Relaxed structures from a DFT study of H2S adsorbed on TiN(111), with a full layer of O in the places of the next N

They can include metastable forms and reference structures, such as a clean host or a free molecule. Learned potentials proposed many of the starting structures, and made any amorphous part.

A slab (H2N36O24STi48), relaxed in r2SCAN+rVV10 with the first 48 atoms held:
111
Lattice="10.3475 0 0 -5.1737 8.9612 0 0 0 26" pbc="T T F"
O 1.725 0 5
O 6.898 0 5
O -0.862 1.494 5
O 4.311 1.494 5
O 1.725 2.987 5
O 6.898 2.987 5
O -0.862 4.481 5
O 4.311 4.481 5
O -3.449 5.974 5
O 1.725 5.974 5
O -0.862 7.468 5
O 4.311 7.468 5
Ti 3.449 0 5.95
Ti 8.623 0 5.95
Ti 0.862 1.494 5.95
Ti 6.036 1.494 5.95
Ti -1.725 2.987 5.95
Ti 3.449 2.987 5.95
Ti 0.862 4.481 5.95
Ti 6.036 4.481 5.95
Ti -1.725 5.974 5.95
Ti 3.449 5.974 5.95
Ti -4.311 7.468 5.95
Ti 0.862 7.468 5.95
N 0 0 7.17
N 5.174 0 7.17
N 2.587 1.494 7.17
N 7.761 1.494 7.17
N 0 2.987 7.17
N 5.174 2.987 7.17
N -2.587 4.481 7.17
N 2.587 4.481 7.17
N 0 5.974 7.17
N 5.174 5.974 7.17
N -2.587 7.468 7.17
N 2.587 7.468 7.17
Ti 1.725 0 8.389
Ti 6.898 0 8.389
Ti -0.862 1.494 8.389
Ti 4.311 1.494 8.389
Ti 1.725 2.987 8.389
Ti 6.898 2.987 8.389
Ti -0.862 4.481 8.389
Ti 4.311 4.481 8.389
Ti -3.449 5.974 8.389
Ti 1.725 5.974 8.389
Ti -0.862 7.468 8.389
Ti 4.311 7.468 8.389
N 3.45 0.002 9.609
N 8.624 0.001 9.609
N 0.863 1.495 9.609
N 6.037 1.495 9.609
N -1.724 2.989 9.61
N 3.45 2.989 9.61
N 0.863 4.482 9.609
N 6.037 4.482 9.609
N -1.724 5.976 9.608
N 3.45 5.976 9.609
N -4.311 7.469 9.609
N 0.864 7.469 9.61
Ti 0.002 0.004 10.82
Ti 5.175 0.003 10.819
Ti 2.587 1.495 10.819
Ti 7.762 1.495 10.818
Ti 0.002 2.99 10.819
Ti 5.176 2.988 10.818
Ti -2.586 4.485 10.821
Ti 2.588 4.484 10.818
Ti 0 5.977 10.819
Ti 5.175 5.976 10.819
Ti -2.584 7.47 10.819
Ti 2.591 7.47 10.821
N 1.726 0.004 12.056
N 6.9 0.003 12.059
N -0.861 1.496 12.059
N 4.313 1.497 12.058
N 1.726 2.989 12.059
N 6.899 2.989 12.059
N -0.861 4.483 12.059
N 4.312 4.483 12.059
N -3.447 5.975 12.058
N 1.727 5.976 12.059
N -0.861 7.47 12.058
N 4.31 7.47 12.059
Ti 3.455 0.01 13.296
Ti 8.631 0.011 13.305
Ti 0.87 1.506 13.308
Ti 6.043 1.504 13.305
Ti -1.717 2.999 13.301
Ti 3.456 2.998 13.303
Ti 0.868 4.495 13.303
Ti 6.044 4.493 13.307
Ti -1.72 5.988 13.302
Ti 3.457 5.988 13.312
Ti -4.306 7.476 13.284
Ti 0.866 7.48 13.3
O 0.003 0.005 14.223
O 5.174 0.002 14.228
O 2.588 1.494 14.228
O 7.761 1.495 14.227
O 0.002 2.989 14.227
O 5.175 2.988 14.227
O -2.586 4.482 14.228
O 2.588 4.482 14.227
O 0 5.976 14.228
O 5.174 5.971 14.224
O -2.587 7.472 14.233
O 2.586 7.469 14.227
H -3.549 8.012 16.478
S -4.641 8.289 17.207
H -4.087 7.778 18.318

A slab (H2N36O24STi48), relaxed in r2SCAN+rVV10 with the first 48 atoms held:
111
Lattice="10.3475 0 0 -5.1737 8.9612 0 0 0 26" pbc="T T F"
O 1.725 0 5
O 6.898 0 5
O -0.862 1.494 5
O 4.311 1.494 5
O 1.725 2.987 5
O 6.898 2.987 5
O -0.862 4.481 5
O 4.311 4.481 5
O -3.449 5.974 5
O 1.725 5.974 5
O -0.862 7.468 5
O 4.311 7.468 5
Ti 3.449 0 5.95
Ti 8.623 0 5.95
Ti 0.862 1.494 5.95
Ti 6.036 1.494 5.95
Ti -1.725 2.987 5.95
Ti 3.449 2.987 5.95
Ti 0.862 4.481 5.95
Ti 6.036 4.481 5.95
Ti -1.725 5.974 5.95
Ti 3.449 5.974 5.95
Ti -4.311 7.468 5.95
Ti 0.862 7.468 5.95
N 0 0 7.17
N 5.174 0 7.17
N 2.587 1.494 7.17
N 7.761 1.494 7.17
N 0 2.987 7.17
N 5.174 2.987 7.17
N -2.587 4.481 7.17
N 2.587 4.481 7.17
N 0 5.974 7.17
N 5.174 5.974 7.17
N -2.587 7.468 7.17
N 2.587 7.468 7.17
Ti 1.725 0 8.389
Ti 6.898 0 8.389
Ti -0.862 1.494 8.389
Ti 4.311 1.494 8.389
Ti 1.725 2.987 8.389
Ti 6.898 2.987 8.389
Ti -0.862 4.481 8.389
Ti 4.311 4.481 8.389
Ti -3.449 5.974 8.389
Ti 1.725 5.974 8.389
Ti -0.862 7.468 8.389
Ti 4.311 7.468 8.389
N 3.45 0.001 9.611
N 8.624 0.001 9.609
N 0.864 1.494 9.605
N 6.037 1.496 9.605
N -1.724 2.989 9.611
N 3.45 2.989 9.61
N 0.863 4.482 9.611
N 6.037 4.482 9.611
N -1.724 5.976 9.607
N 3.449 5.975 9.605
N -4.311 7.469 9.611
N 0.863 7.469 9.611
Ti 0.004 0.009 10.822
Ti 5.179 0.01 10.816
Ti 2.582 1.498 10.82
Ti 7.756 1.495 10.819
Ti 0.006 2.983 10.816
Ti 5.178 2.984 10.82
Ti -2.581 4.49 10.822
Ti 2.592 4.488 10.822
Ti -0.006 5.977 10.819
Ti 5.168 5.977 10.818
Ti -2.581 7.464 10.82
Ti 2.593 7.465 10.82
N 1.724 0.005 12.056
N 6.898 0.006 12.057
N -0.858 1.496 12.057
N 4.317 1.496 12.057
N 1.724 2.986 12.058
N 6.897 2.986 12.057
N -0.865 4.49 12.061
N 4.312 4.485 12.058
N -3.44 5.976 12.064
N 1.73 5.977 12.055
N -0.865 7.463 12.063
N 4.311 7.467 12.059
Ti 3.458 0.018 13.284
Ti 8.63 0.009 13.29
Ti 0.869 1.506 13.325
Ti 6.043 1.505 13.327
Ti -1.716 2.99 13.281
Ti 3.454 3 13.29
Ti 0.873 4.486 13.279
Ti 6.036 4.49 13.287
Ti 3.454 5.987 13.325
Ti -4.313 7.48 13.287
Ti 0.871 7.483 13.28
Ti -1.721 5.985 13.377
O 0.003 0.006 14.23
O 5.176 0.002 14.23
O 2.585 1.494 14.23
O 7.757 1.493 14.23
O 0 2.988 14.231
O 5.176 2.984 14.23
O 2.589 4.486 14.23
O 7.761 4.476 14.223
O 0.005 5.975 14.226
O 5.172 5.974 14.228
O -2.587 7.475 14.224
O 2.587 7.465 14.23
H -0.759 5.012 17.021
H -0.804 6.94 17.098
S -1.701 5.948 17.213

A slab (H2N36O24STi48), relaxed in r2SCAN+rVV10 with the first 48 atoms held:
111
Lattice="10.3475 0 0 -5.1737 8.9612 0 0 0 26" pbc="T T F"
O 1.725 0 5
O 6.898 0 5
O -0.862 1.494 5
O 4.311 1.494 5
O 1.725 2.987 5
O 6.898 2.987 5
O -0.862 4.481 5
O 4.311 4.481 5
O -3.449 5.974 5
O 1.725 5.974 5
O -0.862 7.468 5
O 4.311 7.468 5
Ti 3.449 0 5.95
Ti 8.623 0 5.95
Ti 0.862 1.494 5.95
Ti 6.036 1.494 5.95
Ti -1.725 2.987 5.95
Ti 3.449 2.987 5.95
Ti 0.862 4.481 5.95
Ti 6.036 4.481 5.95
Ti -1.725 5.974 5.95
Ti 3.449 5.974 5.95
Ti -4.311 7.468 5.95
Ti 0.862 7.468 5.95
N 0 0 7.17
N 5.174 0 7.17
N 2.587 1.494 7.17
N 7.761 1.494 7.17
N 0 2.987 7.17
N 5.174 2.987 7.17
N -2.587 4.481 7.17
N 2.587 4.481 7.17
N 0 5.974 7.17
N 5.174 5.974 7.17
N -2.587 7.468 7.17
N 2.587 7.468 7.17
Ti 1.725 0 8.389
Ti 6.898 0 8.389
Ti -0.862 1.494 8.389
Ti 4.311 1.494 8.389
Ti 1.725 2.987 8.389
Ti 6.898 2.987 8.389
Ti -0.862 4.481 8.389
Ti 4.311 4.481 8.389
Ti -3.449 5.974 8.389
Ti 1.725 5.974 8.389
Ti -0.862 7.468 8.389
Ti 4.311 7.468 8.389
N 3.45 0.002 9.609
N 8.624 0.001 9.609
N 0.863 1.495 9.609
N 6.037 1.495 9.609
N -1.724 2.989 9.609
N 3.45 2.989 9.61
N 0.863 4.482 9.609
N 6.037 4.482 9.61
N -1.724 5.976 9.609
N 3.45 5.976 9.61
N -4.311 7.469 9.609
N 0.864 7.469 9.609
Ti 0.002 0.003 10.82
Ti 5.176 0.003 10.82
Ti 2.588 1.496 10.819
Ti 7.763 1.496 10.818
Ti 0.001 2.99 10.82
Ti 5.175 2.988 10.818
Ti -2.586 4.484 10.82
Ti 2.587 4.483 10.818
Ti 0 5.977 10.818
Ti 5.175 5.977 10.82
Ti -2.586 7.471 10.82
Ti 2.589 7.47 10.82
N 1.726 0.002 12.058
N 6.899 0.003 12.058
N -0.862 1.497 12.057
N 4.313 1.497 12.058
N 1.727 2.99 12.058
N 6.899 2.99 12.059
N -0.86 4.483 12.058
N 4.312 4.482 12.058
N -3.448 5.976 12.059
N 1.727 5.976 12.059
N -0.86 7.47 12.058
N 4.312 7.469 12.059
Ti 3.455 0.012 13.297
Ti 8.63 0.012 13.296
Ti 0.87 1.505 13.298
Ti 6.044 1.504 13.304
Ti -1.716 2.997 13.303
Ti 3.455 2.998 13.304
Ti 0.867 4.493 13.304
Ti 6.045 4.493 13.31
Ti -1.718 5.986 13.296
Ti 3.456 5.989 13.311
Ti -4.305 7.479 13.298
Ti 0.867 7.481 13.303
O 0.001 0.006 14.231
O 5.175 0.002 14.228
O 2.587 1.495 14.228
O 7.761 1.496 14.228
O 0.001 2.989 14.228
O 5.175 2.989 14.226
O -2.586 4.481 14.228
O 2.588 4.482 14.226
O 0.001 5.976 14.228
O 5.172 5.97 14.221
O -2.583 7.471 14.231
O 2.587 7.469 14.228
H -3.194 7.519 16.662
H -4.861 8.483 16.672
S -4.311 7.503 17.407

A slab (H2N36O24STi48), relaxed in rev-vdW-DF2 with the first 48 atoms held:
111
Lattice="10.362 0 0 -5.181 8.9737 0 0 0 26.0364" pbc="T T F"
O 1.727 0 5.007
O 6.908 0 5.007
O -0.863 1.496 5.007
O 4.317 1.496 5.007
O 1.727 2.991 5.007
O 6.908 2.991 5.007
O -0.863 4.487 5.007
O 4.317 4.487 5.007
O -3.454 5.982 5.007
O 1.727 5.982 5.007
O -0.863 7.479 5.007
O 4.317 7.479 5.007
Ti 3.454 0 5.958
Ti 8.635 0 5.958
Ti 0.863 1.496 5.958
Ti 6.045 1.496 5.958
Ti -1.727 2.991 5.958
Ti 3.454 2.991 5.958
Ti 0.863 4.487 5.958
Ti 6.045 4.487 5.958
Ti -1.727 5.982 5.958
Ti 3.454 5.982 5.958
Ti -4.317 7.479 5.958
Ti 0.863 7.479 5.958
N 0 0 7.18
N 5.181 0 7.18
N 2.591 1.496 7.18
N 7.772 1.496 7.18
N 0 2.991 7.18
N 5.181 2.991 7.18
N -2.591 4.487 7.18
N 2.591 4.487 7.18
N 0 5.982 7.18
N 5.181 5.982 7.18
N -2.591 7.479 7.18
N 2.591 7.479 7.18
Ti 1.727 0 8.401
Ti 6.908 0 8.401
Ti -0.863 1.496 8.401
Ti 4.317 1.496 8.401
Ti 1.727 2.991 8.401
Ti 6.908 2.991 8.401
Ti -0.863 4.487 8.401
Ti 4.317 4.487 8.401
Ti -3.454 5.982 8.401
Ti 1.727 5.982 8.401
Ti -0.863 7.479 8.401
Ti 4.317 7.479 8.401
N 3.455 0.002 9.622
N 8.636 0.002 9.623
N 0.864 1.498 9.622
N 6.045 1.497 9.622
N -1.726 2.993 9.623
N 3.455 2.993 9.622
N 0.864 4.489 9.623
N 6.045 4.488 9.622
N -1.726 5.984 9.621
N 3.455 5.984 9.622
N -4.317 7.48 9.622
N 0.865 7.479 9.622
Ti 0.003 0.004 10.834
Ti 5.183 0.003 10.833
Ti 2.591 1.499 10.834
Ti 7.772 1.499 10.833
Ti 0.002 2.994 10.835
Ti 5.183 2.993 10.835
Ti -2.588 4.491 10.836
Ti 2.593 4.491 10.834
Ti 0 5.987 10.836
Ti 5.182 5.985 10.834
Ti -2.588 7.479 10.833
Ti 2.593 7.48 10.834
N 1.726 0.004 12.071
N 6.909 0.003 12.073
N -0.861 1.498 12.074
N 4.321 1.5 12.071
N 1.728 2.992 12.074
N 6.91 2.993 12.073
N -0.862 4.489 12.074
N 4.318 4.49 12.073
N -3.452 5.985 12.072
N 1.729 5.985 12.073
N -0.861 7.479 12.072
N 4.317 7.48 12.072
Ti 3.463 0.008 13.301
Ti 8.642 0.011 13.32
Ti 0.869 1.507 13.333
Ti 6.049 1.506 13.325
Ti -1.723 3.004 13.318
Ti 3.46 3.002 13.319
Ti 0.869 4.499 13.317
Ti 6.051 4.499 13.316
Ti -1.722 5.995 13.32
Ti 3.461 5.994 13.322
Ti -4.31 7.487 13.31
Ti 0.868 7.489 13.319
O -5.181 8.972 14.249
O 5.182 0.002 14.254
O 2.594 1.495 14.25
O 7.771 1.496 14.254
O 0.001 2.992 14.253
O 5.181 2.992 14.254
O -2.59 4.489 14.256
O 2.592 4.488 14.254
O 0 5.985 14.256
O 5.181 5.985 14.255
O -2.591 7.483 14.261
O 2.591 7.479 14.254
H -2.974 8.666 16.634
S 1.898 0.858 17.249
H 1.441 0.211 18.346

A slab (H2N36O24STi48), relaxed in vdW-DF2 with the first 48 atoms held:
111
Lattice="10.6041 0 0 -5.3021 9.1834 0 0 0 26.6448" pbc="T T F"
O 1.768 0 5.124
O 7.069 0 5.124
O -0.883 1.531 5.124
O 4.418 1.531 5.124
O 1.768 3.061 5.124
O 7.069 3.061 5.124
O -0.883 4.592 5.124
O 4.418 4.592 5.124
O -3.535 6.122 5.124
O 1.768 6.122 5.124
O -0.883 7.653 5.124
O 4.418 7.653 5.124
Ti 3.534 0 6.098
Ti 8.837 0 6.098
Ti 0.883 1.531 6.098
Ti 6.186 1.531 6.098
Ti -1.768 3.061 6.098
Ti 3.534 3.061 6.098
Ti 0.883 4.592 6.098
Ti 6.186 4.592 6.098
Ti -1.768 6.122 6.098
Ti 3.534 6.122 6.098
Ti -4.418 7.653 6.098
Ti 0.883 7.653 6.098
N 0 0 7.348
N 5.302 0 7.348
N 2.651 1.531 7.348
N 7.953 1.531 7.348
N 0 3.061 7.348
N 5.302 3.061 7.348
N -2.651 4.592 7.348
N 2.651 4.592 7.348
N 0 6.122 7.348
N 5.302 6.122 7.348
N -2.651 7.653 7.348
N 2.651 7.653 7.348
Ti 1.768 0 8.597
Ti 7.069 0 8.597
Ti -0.883 1.531 8.597
Ti 4.418 1.531 8.597
Ti 1.768 3.061 8.597
Ti 7.069 3.061 8.597
Ti -0.883 4.592 8.597
Ti 4.418 4.592 8.597
Ti -3.535 6.122 8.597
Ti 1.768 6.122 8.597
Ti -0.883 7.653 8.597
Ti 4.418 7.653 8.597
N 0.884 1.532 9.832
N 6.186 1.532 9.831
N -1.766 6.123 9.831
N 3.536 6.124 9.831
N 3.536 0.001 9.852
N 8.838 0.001 9.853
N -1.767 3.063 9.853
N 3.535 3.063 9.853
N 0.885 4.593 9.853
N 6.187 4.593 9.852
N -4.418 7.654 9.852
N 0.884 7.654 9.852
Ti 0.019 0.031 11.093
Ti 5.32 0.03 11.091
Ti 2.62 1.534 11.088
Ti 7.923 1.534 11.088
Ti 0.018 3.037 11.091
Ti 5.32 3.036 11.089
Ti -2.633 4.622 11.093
Ti 2.669 4.623 11.091
Ti -0.03 6.126 11.09
Ti 5.273 6.125 11.088
Ti -2.634 7.628 11.086
Ti 2.668 7.628 11.088
N 1.761 0.014 12.349
N 4.434 1.534 12.349
N 7.064 0.013 12.35
N -0.868 1.533 12.353
N 1.761 3.051 12.355
N 7.064 3.051 12.353
N -0.889 4.605 12.351
N 4.413 4.605 12.35
N -3.52 6.125 12.35
N 1.781 6.124 12.351
N -0.889 7.642 12.351
N 4.411 7.643 12.352
Ti 3.542 0.005 13.553
Ti 8.842 0.008 13.568
Ti -1.767 3.072 13.568
Ti 3.537 3.071 13.567
Ti 0.889 4.602 13.567
Ti 6.191 4.6 13.569
Ti -4.414 7.659 13.561
Ti 0.886 7.662 13.57
Ti 0.885 1.542 13.81
Ti 6.189 1.54 13.796
Ti -1.763 6.133 13.786
Ti 3.54 6.133 13.791
O 0.008 0.012 14.564
O 5.311 0.017 14.567
O 2.642 1.53 14.564
O 7.939 1.531 14.569
O 0.007 3.052 14.571
O 5.309 3.05 14.569
O -2.643 4.61 14.569
O 2.661 4.608 14.568
O -0.014 6.125 14.57
O 5.289 6.124 14.57
O -2.645 7.645 14.575
O 2.658 7.642 14.569
H -3 8.814 16.945
S 2.097 0.787 17.608
H 1.666 0.145 18.713

A slab (N36O24Ti48), relaxed in vdW-DF2 with the first 48 atoms held:
108
Lattice="10.6041 0 0 -5.3021 9.1834 0 0 0 26.6448" pbc="T T F"
O 1.768 0 5.124
O 7.069 0 5.124
O -0.883 1.531 5.124
O 4.418 1.531 5.124
O 1.768 3.061 5.124
O 7.069 3.061 5.124
O -0.883 4.592 5.124
O 4.418 4.592 5.124
O -3.535 6.122 5.124
O 1.768 6.122 5.124
O -0.883 7.653 5.124
O 4.418 7.653 5.124
Ti 3.534 0 6.098
Ti 8.837 0 6.098
Ti 0.883 1.531 6.098
Ti 6.186 1.531 6.098
Ti -1.768 3.061 6.098
Ti 3.534 3.061 6.098
Ti 0.883 4.592 6.098
Ti 6.186 4.592 6.098
Ti -1.768 6.122 6.098
Ti 3.534 6.122 6.098
Ti -4.418 7.653 6.098
Ti 0.883 7.653 6.098
N 0 0 7.348
N 5.302 0 7.348
N 2.651 1.531 7.348
N 7.953 1.531 7.348
N 0 3.061 7.348
N 5.302 3.061 7.348
N -2.651 4.592 7.348
N 2.651 4.592 7.348
N 0 6.122 7.348
N 5.302 6.122 7.348
N -2.651 7.653 7.348
N 2.651 7.653 7.348
Ti 1.768 0 8.597
Ti 7.069 0 8.597
Ti -0.883 1.531 8.597
Ti 4.418 1.531 8.597
Ti 1.768 3.061 8.597
Ti 7.069 3.061 8.597
Ti -0.883 4.592 8.597
Ti 4.418 4.592 8.597
Ti -3.535 6.122 8.597
Ti 1.768 6.122 8.597
Ti -0.883 7.653 8.597
Ti 4.418 7.653 8.597
N 0.884 1.532 9.832
N 6.186 1.532 9.832
N -1.766 6.124 9.832
N 3.536 6.124 9.832
N 3.536 0.001 9.852
N 8.838 0.001 9.852
N -1.767 3.063 9.852
N 3.535 3.063 9.852
N 0.885 4.593 9.852
N 6.187 4.593 9.852
N -4.418 7.654 9.852
N 0.884 7.654 9.852
Ti 0.017 0.03 11.091
Ti 5.319 0.03 11.092
Ti 2.622 1.533 11.088
Ti 7.924 1.533 11.088
Ti 0.017 3.038 11.088
Ti 5.319 3.038 11.088
Ti -2.634 4.621 11.092
Ti 2.668 4.622 11.091
Ti -0.029 6.125 11.089
Ti 5.273 6.125 11.088
Ti -2.634 7.629 11.089
Ti 2.668 7.629 11.088
N 1.762 0.013 12.351
N 7.064 0.013 12.35
N -0.87 1.533 12.35
N 4.432 1.533 12.351
N 1.762 3.052 12.353
N 7.064 3.052 12.353
N -0.889 4.605 12.35
N 4.413 4.605 12.35
N -3.521 6.124 12.351
N 1.781 6.124 12.351
N -0.889 7.644 12.353
N 4.413 7.644 12.353
Ti 3.541 0.007 13.569
Ti 8.843 0.008 13.569
Ti -1.764 3.071 13.569
Ti 3.538 3.07 13.569
Ti 0.889 4.6 13.569
Ti 6.192 4.6 13.569
Ti -4.415 7.662 13.569
Ti 0.886 7.662 13.569
Ti 0.889 1.54 13.788
Ti 6.191 1.541 13.787
Ti -1.762 6.133 13.786
Ti 3.54 6.132 13.788
O 0.009 0.017 14.567
O 5.312 0.017 14.568
O 2.638 1.532 14.569
O 7.94 1.532 14.569
O 0.007 3.05 14.569
O 5.309 3.05 14.569
O -2.641 4.608 14.567
O 2.66 4.608 14.567
O -0.013 6.123 14.569
O 5.288 6.123 14.569
O -2.644 7.642 14.569
O 2.658 7.642 14.569
